Relaxed structures from a DFT study of aniline adsorbed on bare monoclinic WO3(001)

They can include metastable forms and reference structures, such as a clean host or a free molecule. Learned potentials proposed many of the starting structures, and made any amorphous part.

A slab (C6H7NO96W32), relaxed in r2SCAN+rVV10 with the first 64 atoms held:
142
Lattice="10.4162 0 0 -0.0416 10.4161 0 0 0 37" pbc="T T F"
O 4.424 1.112 5
O 9.318 1.441 5.007
O 9.612 6.32 5
O 4.089 6.649 5.007
W 4.149 1.048 6.661
W 9.277 1.123 6.662
O 8.126 4.812 6.746
O 2.88 4.854 6.699
W 4.048 6.331 6.662
W 9.336 6.256 6.661
O 2.897 10.02 6.746
O 8.067 10.062 6.699
O 2.665 2.281 6.782
O 5.561 5.127 6.781
O 7.852 7.489 6.782
O 0.332 10.335 6.781
O 7.856 2.3 7.171
O 0.109 2.528 7.24
O 5.28 2.561 7.194
O 0.368 5.108 7.168
O 2.628 7.508 7.171
O 5.297 7.737 7.24
O 0.051 7.769 7.194
O 5.555 10.316 7.168
W 1.564 3.659 7.407
W 6.673 3.763 7.408
W 6.751 8.867 7.407
W 1.444 8.971 7.408
O 9.296 0.739 8.964
O 3.805 1.02 8.976
O 4.067 5.947 8.964
O 8.992 6.228 8.976
O 1.916 3.687 9.095
O 6.723 4.072 9.104
O 7.103 8.895 9.095
O 1.494 9.28 9.104
W 4.215 0.994 10.665
W 9.344 1.102 10.664
O 0.459 2.131 10.727
O 5.624 2.179 10.667
O 8.207 2.538 10.728
O 0.05 4.708 10.725
W 9.402 6.202 10.665
W 4.115 6.31 10.664
O 5.646 7.339 10.727
O 0.395 7.387 10.667
O 2.978 7.746 10.728
O 5.237 9.916 10.725
O 3.039 2.491 11.233
O 5.211 4.751 11.222
O 2.626 5.152 11.223
O 8.226 7.699 11.233
O -0.018 9.959 11.222
O 7.813 10.36 11.223
W 1.601 3.622 11.293
W 6.707 3.693 11.293
O 7.883 5.107 11.284
W 6.788 8.83 11.293
W 1.478 8.902 11.293
O 2.654 10.315 11.284
O 4.554 1.029 12.857
O 9.432 1.367 12.868
O 9.741 6.237 12.857
O 4.203 6.575 12.868
O 6.745 3.244 12.975
O 1.194 3.591 12.986
O 1.515 8.453 12.976
O 6.384 8.797 12.987
W 9.471 0.907 14.546
W 4.144 0.994 14.546
O 3.062 4.715 14.538
W 4.244 6.114 14.545
O 8.245 9.926 14.541
O 2.715 2.131 14.578
O 8.326 4.669 14.617
O 5.749 5.075 14.596
W 9.338 6.199 14.563
O 7.913 7.342 14.613
O 3.096 9.875 14.595
O 0.516 10.283 14.599
O 7.974 2.076 15.124
O 5.296 2.489 15.115
O 0.49 5.12 15.123
O 2.75 7.287 15.128
O 0.079 7.699 15.126
O 5.662 10.332 15.121
O 0.134 2.432 15.186
W 6.831 3.502 15.169
W 1.535 3.618 15.167
O 5.325 7.639 15.183
W 1.607 8.713 15.168
W 6.718 8.832 15.171
O 9.471 0.49 16.719
O 3.785 0.956 16.72
O 4.249 5.697 16.71
O 1.988 3.578 16.849
O 9.046 6.15 16.773
O 6.871 3.881 16.867
O 7.14 8.825 16.858
O 1.675 9.128 16.862
W 9.524 0.817 18.412
W 4.18 0.993 18.399
W 4.304 6.027 18.402
O 5.649 2.084 18.533
O 0.188 4.695 18.549
W 9.401 6.22 18.489
O 0.462 7.332 18.472
O 0.492 2.03 18.619
O 8.337 2.3 18.611
O 5.673 7.252 18.609
O 3.123 7.532 18.587
O 5.328 9.935 18.6
O 5.389 4.675 19.048
O 8.26 7.583 19.016
O 3.096 2.349 19.064
W 6.938 3.476 19.122
W 1.585 3.591 19.112
O 8.062 4.946 19.109
O 2.819 5.031 19.08
W 1.725 8.691 19.097
W 6.762 8.807 19.135
O 0.165 9.882 19.059
O 8.002 10.233 19.103
O 2.848 10.188 19.151
O 1.656 8.278 20.747
O 6.882 3.116 20.778
O 1.245 3.572 20.777
N 9.927 6.138 20.816
O 6.426 8.744 20.787
H 0.403 6.627 20.908
H 10.118 5.156 21.011
C 9.013 6.662 21.8
H 7.873 4.843 21.92
H 9.979 8.577 21.889
C 7.985 5.86 22.277
C 9.169 7.963 22.264
C 7.11 6.366 23.231
C 8.293 8.455 23.223
H 6.312 5.736 23.604
H 8.417 9.468 23.585
C 7.263 7.661 23.709
H 6.579 8.051 24.452

A slab (C6H7NO96W32), relaxed in r2SCAN+rVV10 with the first 64 atoms held:
142
Lattice="10.4162 0 0 -0.0416 10.4161 0 0 0 37" pbc="T T F"
O 4.424 1.112 5
O 9.318 1.441 5.007
O 9.612 6.32 5
O 4.089 6.649 5.007
W 4.149 1.048 6.661
W 9.277 1.123 6.662
O 8.126 4.812 6.746
O 2.88 4.854 6.699
W 4.048 6.331 6.662
W 9.336 6.256 6.661
O 2.897 10.02 6.746
O 8.067 10.062 6.699
O 2.665 2.281 6.782
O 5.561 5.127 6.781
O 7.852 7.489 6.782
O 0.332 10.335 6.781
O 7.856 2.3 7.171
O 0.109 2.528 7.24
O 5.28 2.561 7.194
O 0.368 5.108 7.168
O 2.628 7.508 7.171
O 5.297 7.737 7.24
O 0.051 7.769 7.194
O 5.555 10.316 7.168
W 1.564 3.659 7.407
W 6.673 3.763 7.408
W 6.751 8.867 7.407
W 1.444 8.971 7.408
O 9.296 0.739 8.964
O 3.805 1.02 8.976
O 4.067 5.947 8.964
O 8.992 6.228 8.976
O 1.916 3.687 9.095
O 6.723 4.072 9.104
O 7.103 8.895 9.095
O 1.494 9.28 9.104
W 4.215 0.994 10.665
W 9.344 1.102 10.664
O 0.459 2.131 10.727
O 5.624 2.179 10.667
O 8.207 2.538 10.728
O 0.05 4.708 10.725
W 9.402 6.202 10.665
W 4.115 6.31 10.664
O 5.646 7.339 10.727
O 0.395 7.387 10.667
O 2.978 7.746 10.728
O 5.237 9.916 10.725
O 3.039 2.491 11.233
O 5.211 4.751 11.222
O 2.626 5.152 11.223
O 8.226 7.699 11.233
O -0.018 9.959 11.222
O 7.813 10.36 11.223
W 1.601 3.622 11.293
W 6.707 3.693 11.293
O 7.883 5.107 11.284
W 6.788 8.83 11.293
W 1.478 8.902 11.293
O 2.654 10.315 11.284
O 4.554 1.029 12.857
O 9.432 1.367 12.868
O 9.741 6.237 12.857
O 4.203 6.575 12.868
O 6.736 3.248 12.976
O 1.193 3.597 12.986
O 1.51 8.453 12.975
O 6.38 8.803 12.986
W 9.466 0.913 14.545
W 4.136 0.996 14.546
W 9.322 6.2 14.546
O 8.243 9.927 14.528
O 2.715 2.142 14.583
O 3.051 4.729 14.556
O 8.314 4.669 14.598
O 5.734 5.078 14.627
W 4.235 6.127 14.563
O 7.901 7.344 14.59
O 3.086 9.883 14.604
O 0.512 10.286 14.59
O 7.969 2.076 15.117
O 5.293 2.489 15.128
O 0.467 5.123 15.13
O 2.739 7.303 15.124
O 0.061 7.696 15.122
O 5.662 10.338 15.123
O 0.131 2.434 15.181
W 6.823 3.503 15.173
W 1.527 3.628 15.168
O 5.324 7.654 15.185
W 1.586 8.718 15.17
W 6.718 8.842 15.165
O 9.471 0.48 16.707
O 3.785 0.949 16.721
O 8.97 6.149 16.729
O 4.221 5.77 16.765
O 7.173 8.834 16.849
O 1.957 3.59 16.854
O 6.902 3.881 16.87
O 1.622 9.121 16.865
W 9.541 0.828 18.396
W 4.172 0.983 18.401
W 9.356 6.178 18.41
O 5.65 2.074 18.539
W 4.327 6.061 18.492
O 5.71 7.285 18.525
O 3.075 7.559 18.543
O 0.497 2.036 18.57
O 8.346 2.302 18.602
O 0.135 4.708 18.602
O 0.4 7.29 18.558
O 5.335 9.928 18.594
O 3.091 2.348 19.047
O 5.41 4.655 19.014
W 6.937 3.456 19.133
W 1.592 3.595 19.118
O 2.786 5.013 19.065
O 8.27 7.551 19.057
W 1.704 8.68 19.111
W 6.791 8.815 19.1
O 0.152 9.889 19.07
O 2.836 10.185 19.141
O 8.006 10.238 19.094
O 8.072 4.961 19.166
O 6.883 3.063 20.773
O 1.262 3.505 20.779
N 4.274 6.588 20.814
O 1.7 8.281 20.764
O 6.428 8.719 20.76
H 4.782 7.469 20.905
H 3.296 6.799 21.01
C 4.782 5.662 21.794
H 2.95 4.543 21.896
H 6.708 6.605 21.9
C 3.966 4.638 22.257
C 6.083 5.798 22.264
C 4.458 3.747 23.202
C 6.561 4.906 23.215
H 3.818 2.951 23.563
H 7.574 5.013 23.582
C 5.754 3.879 23.686
H 6.134 3.182 24.421

A slab (C6H7NO96W32), relaxed in r2SCAN+rVV10 with the first 64 atoms held:
142
Lattice="10.4162 0 0 -0.0416 10.4161 0 0 0 37" pbc="T T F"
O 4.424 1.112 5
O 9.318 1.441 5.007
O 9.612 6.32 5
O 4.089 6.649 5.007
W 4.149 1.048 6.661
W 9.277 1.123 6.662
O 8.126 4.812 6.746
O 2.88 4.854 6.699
W 4.048 6.331 6.662
W 9.336 6.256 6.661
O 2.897 10.02 6.746
O 8.067 10.062 6.699
O 2.665 2.281 6.782
O 5.561 5.127 6.781
O 7.852 7.489 6.782
O 0.332 10.335 6.781
O 7.856 2.3 7.171
O 0.109 2.528 7.24
O 5.28 2.561 7.194
O 0.368 5.108 7.168
O 2.628 7.508 7.171
O 5.297 7.737 7.24
O 0.051 7.769 7.194
O 5.555 10.316 7.168
W 1.564 3.659 7.407
W 6.673 3.763 7.408
W 6.751 8.867 7.407
W 1.444 8.971 7.408
O 9.296 0.739 8.964
O 3.805 1.02 8.976
O 4.067 5.947 8.964
O 8.992 6.228 8.976
O 1.916 3.687 9.095
O 6.723 4.072 9.104
O 7.103 8.895 9.095
O 1.494 9.28 9.104
W 4.215 0.994 10.665
W 9.344 1.102 10.664
O 0.459 2.131 10.727
O 5.624 2.179 10.667
O 8.207 2.538 10.728
O 0.05 4.708 10.725
W 9.402 6.202 10.665
W 4.115 6.31 10.664
O 5.646 7.339 10.727
O 0.395 7.387 10.667
O 2.978 7.746 10.728
O 5.237 9.916 10.725
O 3.039 2.491 11.233
O 5.211 4.751 11.222
O 2.626 5.152 11.223
O 8.226 7.699 11.233
O -0.018 9.959 11.222
O 7.813 10.36 11.223
W 1.601 3.622 11.293
W 6.707 3.693 11.293
O 7.883 5.107 11.284
W 6.788 8.83 11.293
W 1.478 8.902 11.293
O 2.654 10.315 11.284
O 4.554 1.029 12.857
O 9.432 1.367 12.868
O 9.741 6.237 12.857
O 4.203 6.575 12.868
O 6.745 3.243 12.975
O 1.193 3.591 12.986
O 1.515 8.453 12.975
O 6.384 8.797 12.987
W 9.471 0.907 14.545
W 4.144 0.993 14.545
O 3.062 4.715 14.538
W 4.244 6.113 14.545
O 8.244 9.926 14.541
O 2.714 2.131 14.578
O 8.325 4.668 14.616
O 5.748 5.074 14.596
W 9.337 6.199 14.563
O 7.913 7.342 14.612
O 3.095 9.874 14.594
O 0.515 10.282 14.598
O 7.974 2.076 15.125
O 5.295 2.488 15.115
O 0.489 5.119 15.124
O 2.749 7.287 15.128
O 0.079 7.698 15.127
O 5.661 10.331 15.121
O 0.134 2.432 15.185
W 6.83 3.501 15.169
W 1.535 3.617 15.166
O 5.324 7.639 15.183
W 1.607 8.713 15.168
W 6.718 8.832 15.172
O 9.469 0.488 16.719
O 3.782 0.954 16.719
O 4.247 5.696 16.71
O 1.987 3.576 16.849
O 9.041 6.149 16.773
O 6.871 3.881 16.867
O 7.138 8.824 16.859
O 1.674 9.127 16.862
W 9.521 0.815 18.412
W 4.176 0.992 18.398
W 4.3 6.025 18.402
O 5.644 2.084 18.53
O 0.185 4.694 18.546
W 9.396 6.219 18.49
O 0.456 7.332 18.471
O 0.488 2.03 18.618
O 8.333 2.298 18.61
O 5.667 7.252 18.611
O 3.118 7.53 18.589
O 5.324 9.934 18.602
O 5.386 4.674 19.047
O 8.254 7.58 19.018
O 3.091 2.347 19.064
W 6.934 3.473 19.121
W 1.581 3.589 19.11
O 8.059 4.943 19.11
O 2.815 5.029 19.079
W 1.72 8.689 19.098
W 6.758 8.805 19.137
O 0.161 9.881 19.06
O 7.998 10.232 19.102
O 2.843 10.186 19.151
O 1.648 8.277 20.748
O 6.875 3.11 20.776
O 1.24 3.57 20.775
N 9.93 6.132 20.812
O 6.424 8.743 20.789
H 0.401 6.629 20.904
H 10.13 5.151 21.001
C 9.012 6.64 21.801
H 7.893 4.808 21.915
H 9.955 8.567 21.896
C 7.993 5.824 22.275
C 9.153 7.941 22.27
C 7.113 6.316 23.231
C 8.272 8.419 23.231
H 6.322 5.675 23.601
H 8.383 9.432 23.598
C 7.25 7.611 23.714
H 6.562 7.991 24.458

A slab (C6H7NO96W32), relaxed in r2SCAN+rVV10 with the first 64 atoms held:
142
Lattice="10.4162 0 0 -0.0416 10.4161 0 0 0 37" pbc="T T F"
O 4.424 1.112 5
O 9.318 1.441 5.007
O 9.612 6.32 5
O 4.089 6.649 5.007
W 4.149 1.048 6.661
W 9.277 1.123 6.662
O 8.126 4.812 6.746
O 2.88 4.854 6.699
W 4.048 6.331 6.662
W 9.336 6.256 6.661
O 2.897 10.02 6.746
O 8.067 10.062 6.699
O 2.665 2.281 6.782
O 5.561 5.127 6.781
O 7.852 7.489 6.782
O 0.332 10.335 6.781
O 7.856 2.3 7.171
O 0.109 2.528 7.24
O 5.28 2.561 7.194
O 0.368 5.108 7.168
O 2.628 7.508 7.171
O 5.297 7.737 7.24
O 0.051 7.769 7.194
O 5.555 10.316 7.168
W 1.564 3.659 7.407
W 6.673 3.763 7.408
W 6.751 8.867 7.407
W 1.444 8.971 7.408
O 9.296 0.739 8.964
O 3.805 1.02 8.976
O 4.067 5.947 8.964
O 8.992 6.228 8.976
O 1.916 3.687 9.095
O 6.723 4.072 9.104
O 7.103 8.895 9.095
O 1.494 9.28 9.104
W 4.215 0.994 10.665
W 9.344 1.102 10.664
O 0.459 2.131 10.727
O 5.624 2.179 10.667
O 8.207 2.538 10.728
O 0.05 4.708 10.725
W 9.402 6.202 10.665
W 4.115 6.31 10.664
O 5.646 7.339 10.727
O 0.395 7.387 10.667
O 2.978 7.746 10.728
O 5.237 9.916 10.725
O 3.039 2.491 11.233
O 5.211 4.751 11.222
O 2.626 5.152 11.223
O 8.226 7.699 11.233
O -0.018 9.959 11.222
O 7.813 10.36 11.223
W 1.601 3.622 11.293
W 6.707 3.693 11.293
O 7.883 5.107 11.284
W 6.788 8.83 11.293
W 1.478 8.902 11.293
O 2.654 10.315 11.284
O 4.554 1.029 12.857
O 9.432 1.367 12.868
O 9.741 6.237 12.857
O 4.203 6.575 12.868
O 6.738 3.255 12.978
O 1.203 3.596 12.989
O 1.512 8.459 12.976
O 6.385 8.798 12.986
W 9.465 0.914 14.548
W 4.146 0.994 14.55
O 8.243 9.928 14.54
O 2.722 2.141 14.599
O 3.064 4.726 14.573
O 8.319 4.677 14.612
O 5.737 5.087 14.628
W 4.236 6.134 14.553
W 9.335 6.202 14.55
O 7.907 7.343 14.608
O 3.089 9.882 14.614
O 0.515 10.289 14.61
O 7.973 2.089 15.121
O 5.298 2.492 15.125
O 0.48 5.126 15.122
O 2.739 7.295 15.117
O 0.066 7.702 15.118
O 5.669 10.337 15.122
O 0.136 2.438 15.182
W 6.823 3.514 15.178
W 1.535 3.625 15.18
O 5.315 7.655 15.178
W 1.593 8.721 15.182
W 6.722 8.834 15.177
O 9.458 0.498 16.692
O 3.81 0.941 16.723
O 9.023 6.159 16.748
O 4.23 5.784 16.784
O 1.954 3.601 16.87
O 6.878 3.905 16.873
O 7.134 8.8 16.867
O 1.647 9.075 16.887
W 9.486 0.852 18.381
W 4.187 0.973 18.407
W 9.365 6.176 18.439
O 5.645 2.109 18.542
W 4.26 6.052 18.49
O 0.48 2.064 18.587
O 8.331 2.335 18.557
O 5.354 9.952 18.647
O 0.175 4.741 18.658
O 0.402 7.316 18.658
O 5.647 7.287 18.729
O 3.067 7.521 18.73
O 0.166 9.938 19.046
O 3.093 2.337 19.069
W 6.904 3.482 19.137
O 5.408 4.698 19.096
O 2.823 4.987 19.118
O 8.264 7.553 19.082
O 2.846 10.184 19.123
O 8.013 10.239 19.05
W 1.583 3.546 19.152
O 8.086 4.97 19.163
W 1.659 8.723 19.178
W 6.78 8.79 19.174
O 6.927 3.045 20.769
O 1.257 3.448 20.816
O 6.534 8.833 20.847
O 1.61 8.477 20.862
H 3.974 7.568 21.732
H 1.679 6.84 21.815
C 4.256 6.561 22.023
H 6.341 6.989 22.092
H 1.257 5.187 22.155
N 1.941 5.926 22.158
C 5.583 6.234 22.245
C 3.248 5.599 22.264
C 3.624 4.296 22.665
C 5.941 4.959 22.675
H 2.852 3.554 22.826
H 6.979 4.713 22.849
C 4.952 3.992 22.866
H 5.232 2.992 23.174

A slab (C6H7NO96W32), relaxed in r2SCAN+rVV10 with the first 64 atoms held:
142
Lattice="10.4162 0 0 -0.0416 10.4161 0 0 0 37" pbc="T T F"
O 4.424 1.112 5
O 9.318 1.441 5.007
O 9.612 6.32 5
O 4.089 6.649 5.007
W 4.149 1.048 6.661
W 9.277 1.123 6.662
O 8.126 4.812 6.746
O 2.88 4.854 6.699
W 4.048 6.331 6.662
W 9.336 6.256 6.661
O 2.897 10.02 6.746
O 8.067 10.062 6.699
O 2.665 2.281 6.782
O 5.561 5.127 6.781
O 7.852 7.489 6.782
O 0.332 10.335 6.781
O 7.856 2.3 7.171
O 0.109 2.528 7.24
O 5.28 2.561 7.194
O 0.368 5.108 7.168
O 2.628 7.508 7.171
O 5.297 7.737 7.24
O 0.051 7.769 7.194
O 5.555 10.316 7.168
W 1.564 3.659 7.407
W 6.673 3.763 7.408
W 6.751 8.867 7.407
W 1.444 8.971 7.408
O 9.296 0.739 8.964
O 3.805 1.02 8.976
O 4.067 5.947 8.964
O 8.992 6.228 8.976
O 1.916 3.687 9.095
O 6.723 4.072 9.104
O 7.103 8.895 9.095
O 1.494 9.28 9.104
W 4.215 0.994 10.665
W 9.344 1.102 10.664
O 0.459 2.131 10.727
O 5.624 2.179 10.667
O 8.207 2.538 10.728
O 0.05 4.708 10.725
W 9.402 6.202 10.665
W 4.115 6.31 10.664
O 5.646 7.339 10.727
O 0.395 7.387 10.667
O 2.978 7.746 10.728
O 5.237 9.916 10.725
O 3.039 2.491 11.233
O 5.211 4.751 11.222
O 2.626 5.152 11.223
O 8.226 7.699 11.233
O -0.018 9.959 11.222
O 7.813 10.36 11.223
W 1.601 3.622 11.293
W 6.707 3.693 11.293
O 7.883 5.107 11.284
W 6.788 8.83 11.293
W 1.478 8.902 11.293
O 2.654 10.315 11.284
O 4.554 1.029 12.857
O 9.432 1.367 12.868
O 9.741 6.237 12.857
O 4.203 6.575 12.868
O 6.739 3.255 12.978
O 1.204 3.596 12.989
O 1.512 8.46 12.976
O 6.385 8.799 12.987
W 9.465 0.915 14.549
W 4.147 0.994 14.55
W 9.335 6.202 14.55
O 8.244 9.929 14.543
O 2.723 2.14 14.601
O 3.063 4.726 14.57
O 8.32 4.676 14.613
O 5.738 5.086 14.624
W 4.237 6.133 14.553
O 7.907 7.344 14.606
O 3.09 9.883 14.616
O 0.515 10.289 14.612
O 7.973 2.089 15.122
O 5.298 2.492 15.123
O 0.481 5.126 15.123
O 2.74 7.295 15.117
O 0.067 7.703 15.118
O 5.669 10.336 15.122
O 0.136 2.44 15.181
W 6.823 3.514 15.178
W 1.535 3.625 15.181
O 5.316 7.654 15.178
W 1.594 8.721 15.183
W 6.722 8.834 15.178
O 9.46 0.504 16.698
O 3.813 0.942 16.726
O 9.021 6.161 16.743
O 4.232 5.776 16.77
O 1.955 3.599 16.871
O 6.874 3.904 16.874
O 7.136 8.8 16.868
O 1.646 9.075 16.889
W 9.481 0.857 18.387
W 4.185 0.966 18.41
W 9.365 6.171 18.433
W 4.258 6.058 18.474
O 0.473 2.072 18.604
O 5.636 2.118 18.56
O 8.321 2.33 18.566
O 5.363 9.959 18.648
O 0.183 4.747 18.651
O 0.4 7.321 18.657
O 5.644 7.293 18.716
O 3.066 7.519 18.72
O 3.087 2.331 19.078
W 6.895 3.486 19.141
O 5.411 4.715 19.103
O 2.83 4.988 19.115
O 8.264 7.549 19.084
O 0.173 9.944 19.055
O 2.85 10.177 19.125
O 8.02 10.233 19.061
W 1.588 3.547 19.153
O 8.09 4.968 19.154
W 1.651 8.721 19.177
W 6.784 8.784 19.175
O 6.924 3.072 20.782
O 1.262 3.478 20.822
O 6.529 8.819 20.848
O 1.616 8.459 20.862
H 1.734 6.852 21.808
H 4.014 7.602 21.822
H 1.318 5.184 22.097
N 1.992 5.932 22.15
C 4.298 6.594 22.108
H 6.378 7.028 22.214
C 3.293 5.615 22.295
C 5.62 6.269 22.343
C 3.665 4.301 22.672
C 5.974 4.98 22.742
H 2.893 3.552 22.787
C 4.989 4 22.891
H 7.012 4.732 22.918
H 5.272 2.994 23.173
